Relaxed crystal structures

CdSnS2 (Pnma), relaxed in r2SCAN:
{"group": "Pnma", "cell": {"a": 6.297, "b": 4.082, "c": 15.905}, "sites": [["Cd", "4c", 0.7203, 0.75, 0.1737], ["Sn", "4c", 0.2074, 0.25, 0.064], ["S", "4c", 0.6087, 0.25, 0.0905], ["S", "4c", 0.1318, 0.75, 0.1702]]}

CdSnSe2 (Pnma), relaxed in r2SCAN:
{"group": "Pnma", "cell": {"a": 6.579, "b": 4.248, "c": 16.436}, "sites": [["Cd", "4c", 0.7223, 0.75, 0.1728], ["Sn", "4c", 0.2074, 0.25, 0.0617], ["Se", "4c", 0.6131, 0.25, 0.0871], ["Se", "4c", 0.1316, 0.75, 0.1696]]}

Cs2PtCd (P-3m1), relaxed in PBEsol:
{"group": "P-3m1", "cell": {"a": 5.907, "c": 5.247}, "sites": [["Pt", "1a", 0, 0, 0], ["Cd", "1b", 0, 0, 0.5], ["Cs", "2d", "1/3", "2/3", 0.1671]]}

CdP2H (C2/c), relaxed in r2SCAN:
{"group": "C2/c", "cell": {"a": 8.455, "b": 9.042, "c": 7.563, "beta": 98.99}, "sites": [["Cd", "8f", 0.2323, 0.1634, 0.2763], ["P", "8f", 0.1098, 0.0462, 0.9598], ["P", "4e", 0, 0.7982, 0.25], ["P", "4e", 0, 0.352, 0.25], ["H", "8f", 1.0029, 0.4547, 0.1105]]}

CdP2H (P21/c), relaxed in r2SCAN:
{"group": "P2_1/c", "cell": {"a": 5.592, "b": 6.094, "c": 9.169, "beta": 97.74}, "sites": [["Cd", "4e", 0.2383, 0.381, 0.217], ["P", "4e", 0.0804, 1.0072, 0.115], ["P", "4e", 0.3616, 0.7552, 0.121], ["H", "4e", 0.4156, 0.7679, 0.9741]]}

CdP2H (C2221), relaxed in r2SCAN:
{"group": "C222_1", "cell": {"a": 6.106, "b": 20.198, "c": 5.308}, "sites": [["Cd", "4b", 0, 0.0908, 0.25], ["Cd", "4b", 0, 0.3688, 0.25], ["P", "8c", 0.1259, 0.1716, 0.6047], ["P", "8c", 0.1264, 0.4531, 0.601], ["H", "8c", 0.1087, 0.2358, 0.4988]]}

MgCdTe2 (Cmmm), relaxed in r2SCAN:
{"group": "Cmmm", "cell": {"a": 11.248, "b": 11.036, "c": 4.662}, "sites": [["Cd", "4g", 0.1727, 0, 0], ["Mg", "4j", 0, 0.3288, 0.5], ["Te", "4i", 0, 0.1915, 0], ["Te", "4h", 0.3137, 0, 0.5]]}

MgCdTe2 (P2/m), relaxed in r2SCAN:
{"group": "P2/m", "cell": {"a": 7.557, "b": 4.652, "c": 8.017, "beta": 90.95}, "sites": [["Cd", "2m", 0.1397, 0, 0.7998], ["Te", "2m", 0.2327, 0, 0.1526], ["Te", "2n", 0.274, 0.5, 0.6487], ["Mg", "2n", 0.3558, 0.5, 0.3055]]}

CdGeSe2 (Pnma), relaxed in r2SCAN:
{"group": "Pnma", "cell": {"a": 6.46, "b": 4.126, "c": 16.149}, "sites": [["Cd", "4c", 0.7493, 0.75, 0.172], ["Ge", "4c", 0.241, 0.25, 0.0677], ["Se", "4c", 0.6264, 0.25, 0.0832], ["Se", "4c", 0.1642, 0.75, 0.1668]]}

CdP2H (P2/c), relaxed in r2SCAN:
{"group": "P2/c", "cell": {"a": 8.375, "b": 5.092, "c": 7.748, "beta": 90.95}, "sites": [["Cd", "4g", 0.2159, 0.3018, 0.2069], ["P", "4g", 0.1088, 0.0654, 0.9338], ["P", "2e", 0, 0.6605, 0.25], ["P", "2f", 0.5, 0.4807, 0.25], ["H", "4g", 0.5142, 0.6684, 0.1166]]}

CdSnSe2 (Pnma), relaxed in PBEsol:
{"group": "Pnma", "cell": {"a": 6.435, "b": 4.197, "c": 16.049}, "sites": [["Cd", "4c", 0.7179, 0.75, 0.1725], ["Sn", "4c", 0.1959, 0.25, 0.0547], ["Se", "4c", 0.6134, 0.25, 0.082], ["Se", "4c", 0.1316, 0.75, 0.1675]]}

CdSnSe2 (Cmc21), relaxed in r2SCAN:
{"group": "Cmc2_1", "cell": {"a": 4.161, "b": 20.993, "c": 5.541}, "sites": [["Cd", "4a", 0, 0.6924, 0], ["Sn", "4a", 0, 0.0692, 0.4621], ["Se", "4a", 0, 0.1931, 0.2975], ["Se", "4a", 0, 0.5816, 0.7806]]}

CdSnSe2 (R-3m), relaxed in r2SCAN:
{"group": "R-3m", "cell": {"a": 4.164, "c": 20.148}, "sites": [["Cd", "3a", 0, 0, 0], ["Sn", "3b", 0, 0, 0.5], ["Se", "6c", 0, 0, 0.2556]]}
